Relaxed crystal structures

InMo3N5 (P4/mmm), relaxed in r2SCAN:
{"group": "P4/mmm", "cell": {"a": 2.948, "c": 13.404}, "sites": [["In", "1a", 0, 0, 0], ["Mo", "1b", 0, 0, 0.5], ["Mo", "2h", 0.5, 0.5, 0.294], ["N", "1d", 0.5, 0.5, 0.5], ["N", "2g", 0, 0, 0.3353], ["N", "2h", 0.5, 0.5, 0.1704]]}

InMo3N5 (Cmcm), relaxed in r2SCAN:
{"group": "Cmcm", "cell": {"a": 14.644, "b": 5.015, "c": 10.947}, "sites": [["Mo", "4a", 0, 0, 0], ["In", "8e", 0.1967, 0, 0], ["Mo", "4c", 0, 0.3569, 0.25], ["Mo", "8g", 0.1965, 0.3448, 0.25], ["Mo", "8g", 0.4008, 0.3426, 0.25], ["N", "8f", 0, 0.6917, 0.1334], ["N", "16h", 0.2038, 0.6783, 0.1358], ["N", "16h", 0.4047, 0.673, 0.1325]]}

InMo3N5 (Cmcm), relaxed in r2SCAN:
{"group": "Cmcm", "cell": {"a": 3.021, "b": 9.867, "c": 12.83}, "sites": [["Mo", "4a", 0, 0, 0], ["Mo", "8f", 0, 0.2666, 0.0972], ["In", "4c", 0, 0.5218, 0.25], ["N", "4c", 0, 0.1847, 0.25], ["N", "8f", 0, 0.3745, 0.5579], ["N", "8f", 0, 0.0993, 0.6423]]}

InMo3N5 (P31m), relaxed in r2SCAN:
{"group": "P31m", "cell": {"a": 5.025, "c": 27.497}, "sites": [["Mo", "2b", "1/3", "2/3", 0], ["N", "3c", 0.342, 0, 0.0519], ["Mo", "3c", 0.6724, 0, 0.0983], ["N", "3c", 0.3421, 0, 0.1447], ["In", "2b", "1/3", "2/3", 0.2015], ["N", "3c", 0.6603, 0, 0.257], ["Mo", "3c", 0.3334, 0, 0.3038], ["N", "3c", 0.6866, 0, 0.3485], ["Mo", "1a", 0, 0, 0.3975], ["N", "3c", 0.6865, 0, 0.4461], ["Mo", "3c", 0.3335, 0, 0.4908], ["N", "3c", 0.6602, 0, 0.5375], ["In", "2b", "1/3", "2/3", 0.5935], ["N", "3c", 0.343, 0, 0.6499], ["Mo", "3c", 0.6716, 0, 0.6962], ["N", "3c", 0.3427, 0, 0.7426], ["In", "2b", "1/3", "2/3", 0.7985], ["N", "3c", 0.6581, 0, 0.8553], ["Mo", "3c", 0.3276, 0, 0.9018], ["N", "3c", 0.6581, 0, 0.9481]]}

InMo3N5 (P-62m), relaxed in r2SCAN:
{"group": "P-62m", "cell": {"a": 5.027, "c": 29.166}, "sites": [["Mo", "1a", 0, 0, 0], ["N", "6i", 0.31, 0, 0.0455], ["Mo", "6i", 0.6605, 0, 0.0877], ["N", "6i", 0.3301, 0, 0.1291], ["In", "6i", 0.3323, 0, 0.2055], ["N", "6i", 0.3307, 0, 0.2823], ["Mo", "6i", 0.6611, 0, 0.3235], ["N", "6i", 0.313, 0, 0.3664], ["Mo", "2e", 0, 0, 0.4086], ["N", "6i", 0.3059, 0, 0.4578], ["Mo", "3g", 0.6585, 0, 0.5]]}

InMo3N5 (Amm2), relaxed in r2SCAN:
{"group": "Amm2", "cell": {"a": 11.988, "b": 14.501, "c": 5.028}, "sites": [["Mo", "4d", 0, 0.3924, 0], ["N", "4c", 0.1051, 0, 0.6558], ["N", "8f", 0.1122, 0.1937, 0.6642], ["N", "8f", 0.1134, 0.3996, 0.6988], ["Mo", "4c", 0.2217, 0, 0.3496], ["Mo", "8f", 0.2164, 0.202, 0.3387], ["Mo", "8f", 0.2136, 0.4021, 0.3468], ["N", "4c", 0.3135, 0, 0.6845], ["N", "8f", 0.3152, 0.1975, 0.6721], ["N", "8f", 0.3166, 0.3989, 0.6742], ["In", "4e", 0.5, 0.1995, 0.645], ["In", "4e", 0.5, 0.4037, 0.6386]]}

Mo2N3 (P-62m), relaxed in r2SCAN:
{"group": "P-62m", "cell": {"a": 4.951, "c": 5.201}, "sites": [["Mo", "1a", 0, 0, 0], ["N", "6i", 0.3111, 0, 0.2581], ["Mo", "3g", 0.6599, 0, 0.5]]}

InMo3N5 (Cm), relaxed in r2SCAN:
{"group": "Cm", "cell": {"a": 5.05, "b": 8.726, "c": 28.112, "beta": 93.99}, "sites": [["Mo", "4b", 0, 0.3578, 0], ["N", "2a", 0.3307, 0, 0.048], ["N", "4b", 0.3292, 0.3232, 0.0473], ["Mo", "2a", 0.6831, 0, 0.0939], ["Mo", "4b", 0.6754, 0.3349, 0.0944], ["N", "2a", 0.362, 0, 0.1371], ["N", "4b", 0.3611, 0.3324, 0.1371], ["In", "2a", 0.392, 0, 0.2178], ["In", "4b", 0.3924, 0.3335, 0.2179], ["N", "2a", 0.4202, 0, 0.2974], ["N", "4b", 0.4242, 0.3347, 0.2974], ["Mo", "2a", 0.7673, 0, 0.3404], ["Mo", "4b", 0.7757, 0.3305, 0.3403], ["N", "2a", 0.4349, 0, 0.3846], ["N", "4b", 0.4675, 0.3441, 0.3846], ["Mo", "2a", 0.1406, 0, 0.4292], ["N", "2a", 0.47, 0, 0.4793], ["N", "4b", 0.5051, 0.345, 0.4793], ["Mo", "2a", 0.8377, 0, 0.5221], ["Mo", "4b", 0.8457, 0.3307, 0.5222], ["N", "2a", 0.5245, 0, 0.5671], ["N", "4b", 0.5285, 0.3347, 0.5671], ["N", "2a", 0.5453, 0, 0.616], ["N", "4b", 0.5463, 0.3337, 0.616], ["Mo", "2a", 0.2303, 0, 0.661], ["Mo", "4b", 0.2302, 0.3333, 0.6609], ["N", "2a", 0.579, 0, 0.7026], ["N", "4b", 0.5789, 0.3333, 0.7025], ["In", "2a", 0.6095, 0, 0.7828], ["In", "4b", 0.6096, 0.3333, 0.7826], ["N", "2a", 0.6396, 0, 0.863], ["N", "4b", 0.6401, 0.3322, 0.863], ["Mo", "2a", 0.3187, 0, 0.9066], ["Mo", "4b", 0.326, 0.3349, 0.9058], ["N", "2a", 0.6718, 0, 0.9523], ["N", "4b", 0.6719, 0.3233, 0.9528]]}

InMo3N5 (Pmm2), relaxed in r2SCAN:
{"group": "Pmm2", "cell": {"a": 5.829, "b": 27.87, "c": 5.045}, "sites": [["N", "4i", 0.2506, 0.0247, 0.3333], ["N", "2g", 0, 0.025, 0.823], ["N", "2h", 0.5, 0.025, 0.8253], ["Mo", "4i", 0.2515, 0.071, 0.6587], ["Mo", "2g", 0, 0.069, 0.1639], ["Mo", "2h", 0.5, 0.0689, 0.164], ["N", "4i", 0.2509, 0.1132, 0.3229], ["N", "2g", 0, 0.1159, 0.8328], ["N", "2h", 0.5, 0.1167, 0.8473], ["Mo", "4i", 0.2254, 0.1639, 0.0235], ["N", "4i", 0.2501, 0.2078, 0.7256], ["N", "2g", 0, 0.2067, 0.2318], ["N", "2h", 0.5, 0.2043, 0.2094], ["Mo", "4i", 0.2524, 0.2522, 0.4045], ["Mo", "2g", 0, 0.2536, 0.9015], ["Mo", "2h", 0.5, 0.2537, 0.8979], ["N", "4i", 0.251, 0.2967, 0.7324], ["N", "2g", 0, 0.2961, 0.2441], ["N", "2h", 0.5, 0.2956, 0.2381], ["In", "4i", 0.25, 0.3781, 0.7372], ["In", "2g", 0, 0.3773, 0.2373], ["In", "2h", 0.5, 0.3774, 0.2369], ["N", "4i", 0.25, 0.4572, 0.7373], ["N", "2g", 0, 0.4571, 0.2376], ["N", "2h", 0.5, 0.4571, 0.2376], ["Mo", "2f", 0.2501, 0.5, 0.404], ["Mo", "1b", 0, 0.5, 0.9045], ["Mo", "1d", 0.5, 0.5, 0.9045]]}

InMo3N5 (C2/m), relaxed in r2SCAN:
{"group": "C2/m", "cell": {"a": 5.006, "b": 8.671, "c": 37.782, "beta": 93.38}, "sites": [["Mo", "4g", 0, 0.3333, 0], ["N", "4i", 0.3596, 0, 0.0384], ["N", "8j", 0.3458, 0.3287, 0.0384], ["Mo", "4i", 0.7051, 0, 0.0724], ["Mo", "8j", 0.6957, 0.3365, 0.0724], ["N", "4i", 0.3886, 0, 0.1063], ["N", "8j", 0.3766, 0.3293, 0.1063], ["Mo", "8j", 0.0645, 0.3333, 0.1451], ["N", "4i", 0.7397, 0, 0.182], ["N", "8j", 0.7515, 0.3294, 0.182], ["Mo", "4i", 0.4257, 0, 0.2162], ["Mo", "8j", 0.4314, 0.3352, 0.2162], ["N", "4i", 0.7763, 0, 0.2487], ["N", "8j", 0.7777, 0.3328, 0.2486], ["In", "4i", 0.8025, 0, 0.3059], ["In", "8j", 0.8027, 0.3333, 0.3059], ["N", "4i", 0.3596, 0, 0.4032], ["N", "4i", 0.5579, 0, 0.417], ["N", "4i", 0.0896, 0, 0.4924]]}

In2MoN2 (P63/mmc), relaxed in r2SCAN:
{"group": "P6_3/mmc", "cell": {"a": 2.986, "c": 20.234}, "sites": [["Mo", "2b", 0, 0, 0.25], ["N", "4f", "1/3", "2/3", 0.1915], ["In", "4f", "1/3", "2/3", 0.0849]]}

InMo3N5 (P3m1), relaxed in r2SCAN:
{"group": "P3m1", "cell": {"a": 2.908, "c": 13.572}, "sites": [["In", "1a", 0, 0, 0], ["N", "1a", 0, 0, 0.1676], ["Mo", "1b", "1/3", "2/3", 0.2557], ["N", "1a", 0, 0, 0.3605], ["Mo", "1b", "1/3", "2/3", 0.462], ["N", "1a", 0, 0, 0.5546], ["N", "1a", 0, 0, 0.6553], ["Mo", "1c", "2/3", "1/3", 0.7482], ["N", "1a", 0, 0, 0.835]]}

InMo3N5 (P63/mmc), relaxed in r2SCAN:
{"group": "P6_3/mmc", "cell": {"a": 2.909, "c": 54.259}, "sites": [["Mo", "2a", 0, 0, 0], ["N", "4f", "1/3", "2/3", 0.0265], ["Mo", "4e", 0, 0, 0.0517], ["N", "4f", "1/3", "2/3", 0.0739], ["In", "4f", "1/3", "2/3", 0.1157], ["N", "4f", "1/3", "2/3", 0.157], ["Mo", "4e", 0, 0, 0.1785], ["N", "4f", "1/3", "2/3", 0.2018], ["N", "4f", "1/3", "2/3", 0.227], ["Mo", "2d", "1/3", "2/3", 0.75]]}

InMo3N5 (P3m1), relaxed in r2SCAN:
{"group": "P3m1", "cell": {"a": 2.902, "c": 108.925}, "sites": [["In", "1a", 0, 0, 0], ["N", "1a", 0, 0, 0.0208], ["Mo", "1b", "1/3", "2/3", 0.0318], ["N", "1a", 0, 0, 0.0447], ["Mo", "1b", "1/3", "2/3", 0.0577], ["N", "1a", 0, 0, 0.0687], ["In", "1a", 0, 0, 0.0895], ["N", "1a", 0, 0, 0.1104], ["Mo", "1c", "2/3", "1/3", 0.1214], ["N", "1a", 0, 0, 0.1343], ["Mo", "1c", "2/3", "1/3", 0.1473], ["N", "1a", 0, 0, 0.1583], ["In", "1a", 0, 0, 0.1791], ["N", "1a", 0, 0, 0.2], ["Mo", "1b", "1/3", "2/3", 0.211], ["N", "1a", 0, 0, 0.2239], ["Mo", "1b", "1/3", "2/3", 0.2369], ["N", "1a", 0, 0, 0.2479], ["In", "1a", 0, 0, 0.2687], ["N", "1a", 0, 0, 0.2896], ["Mo", "1c", "2/3", "1/3", 0.3006], ["N", "1a", 0, 0, 0.3135], ["Mo", "1c", "2/3", "1/3", 0.3264], ["N", "1a", 0, 0, 0.3374], ["In", "1a", 0, 0, 0.3583], ["N", "1a", 0, 0, 0.3791], ["Mo", "1b", "1/3", "2/3", 0.3901], ["N", "1a", 0, 0, 0.4031], ["Mo", "1b", "1/3", "2/3", 0.416], ["N", "1a", 0, 0, 0.427], ["In", "1a", 0, 0, 0.4479], ["N", "1a", 0, 0, 0.4687], ["Mo", "1c", "2/3", "1/3", 0.4797], ["N", "1a", 0, 0, 0.4927], ["Mo", "1c", "2/3", "1/3", 0.5056], ["N", "1a", 0, 0, 0.5166], ["In", "1a", 0, 0, 0.5375], ["N", "1a", 0, 0, 0.5583], ["Mo", "1b", "1/3", "2/3", 0.5693], ["N", "1a", 0, 0, 0.5823], ["Mo", "1b", "1/3", "2/3", 0.5952], ["N", "1a", 0, 0, 0.6062], ["In", "1a", 0, 0, 0.627], ["N", "1a", 0, 0, 0.648], ["Mo", "1c", "2/3", "1/3", 0.659], ["N", "1a", 0, 0, 0.672], ["Mo", "1c", "2/3", "1/3", 0.6848], ["N", "1a", 0, 0, 0.6963], ["N", "1a", 0, 0, 0.7088], ["Mo", "1b", "1/3", "2/3", 0.7203], ["N", "1a", 0, 0, 0.7317], ["N", "1a", 0, 0, 0.7443], ["Mo", "1c", "2/3", "1/3", 0.7557], ["N", "1a", 0, 0, 0.7672], ["N", "1a", 0, 0, 0.7798], ["Mo", "1b", "1/3", "2/3", 0.7912], ["N", "1a", 0, 0, 0.8026], ["N", "1a", 0, 0, 0.8153], ["Mo", "1c", "2/3", "1/3", 0.8267], ["N", "1a", 0, 0, 0.8381], ["N", "1a", 0, 0, 0.8507], ["Mo", "1b", "1/3", "2/3", 0.8621], ["N", "1a", 0, 0, 0.8735], ["N", "1a", 0, 0, 0.8862], ["Mo", "1c", "2/3", "1/3", 0.8976], ["N", "1a", 0, 0, 0.909], ["N", "1a", 0, 0, 0.9216], ["Mo", "1b", "1/3", "2/3", 0.9331], ["N", "1a", 0, 0, 0.9445], ["N", "1a", 0, 0, 0.9571], ["Mo", "1c", "2/3", "1/3", 0.9687], ["N", "1a", 0, 0, 0.9794]]}

InMo3N5 (Pmm2), relaxed in r2SCAN:
{"group": "Pmm2", "cell": {"a": 5.797, "b": 28.236, "c": 5.042}, "sites": [["N", "4i", 0.2518, 0.0246, 0.3333], ["N", "2g", 0, 0.0245, 0.8247], ["N", "2h", 0.5, 0.0245, 0.826], ["Mo", "4i", 0.2511, 0.0675, -0.002], ["Mo", "2g", 0, 0.0704, 0.4932], ["Mo", "2h", 0.5, 0.071, 0.4961], ["N", "4i", 0.2512, 0.113, 0.321], ["N", "2g", 0, 0.1141, 0.832], ["N", "2h", 0.5, 0.1142, 0.8444], ["Mo", "4i", 0.2215, 0.1637, 0.0215], ["N", "4i", 0.252, 0.2109, 0.73], ["N", "2g", 0, 0.2104, 0.2152], ["N", "2h", 0.5, 0.21, 0.2007], ["Mo", "4i", 0.2511, 0.259, 0.0516], ["Mo", "2g", 0, 0.255, 0.5565], ["Mo", "2h", 0.5, 0.2541, 0.5538], ["N", "4i", 0.2517, 0.2988, 0.7159], ["N", "2g", 0, 0.2999, 0.2246], ["N", "2h", 0.5, 0.2999, 0.2217], ["In", "4i", 0.2502, 0.3788, 0.7204], ["In", "2g", 0, 0.3791, 0.2204], ["In", "2h", 0.5, 0.3792, 0.2205], ["N", "4i", 0.2501, 0.4576, 0.7218], ["N", "2g", 0, 0.4576, 0.2223], ["N", "2h", 0.5, 0.4577, 0.2223], ["Mo", "2f", 0.2499, 0.5, 0.3896], ["Mo", "1b", 0, 0.5, 0.8896], ["Mo", "1d", 0.5, 0.5, 0.8899]]}

InMo3N5 (P-1), relaxed in r2SCAN:
{"group": "P-1", "cell": {"a": 4.988, "b": 5.775, "c": 15.442, "alpha": 84.44, "beta": 88.24, "gamma": 89.95}, "sites": [["In", "2i", 0.182, -0.0126, 0.0716], ["In", "2i", 0.2176, 0.5066, 0.9307], ["Mo", "2i", 0.1311, 0.4, 0.4317], ["Mo", "2i", 0.1313, 0.4372, 0.2485], ["Mo", "2i", 0.1309, 0.9335, 0.2601], ["Mo", "2i", 0.3682, 0.3097, 0.7429], ["Mo", "2i", 0.3745, 0.8113, 0.7499], ["Mo", "2i", 0.3686, 0.8645, 0.568], ["N", "2i", 0.03, 0.2898, 0.8285], ["N", "2i", 0.0283, 0.7927, 0.8304], ["N", "2i", 0.038, 0.3489, 0.6657], ["N", "2i", 0.0531, 0.831, 0.6642], ["N", "2i", 0.2462, 0.1221, 0.4981], ["N", "2i", 0.2535, 0.621, 0.5015], ["N", "2i", 0.4469, 0.416, 0.3359], ["N", "2i", 0.46, 0.9304, 0.3364], ["N", "2i", 0.4653, 0.9553, 0.1762], ["N", "2i", 0.4755, 0.4633, 0.1729]]}
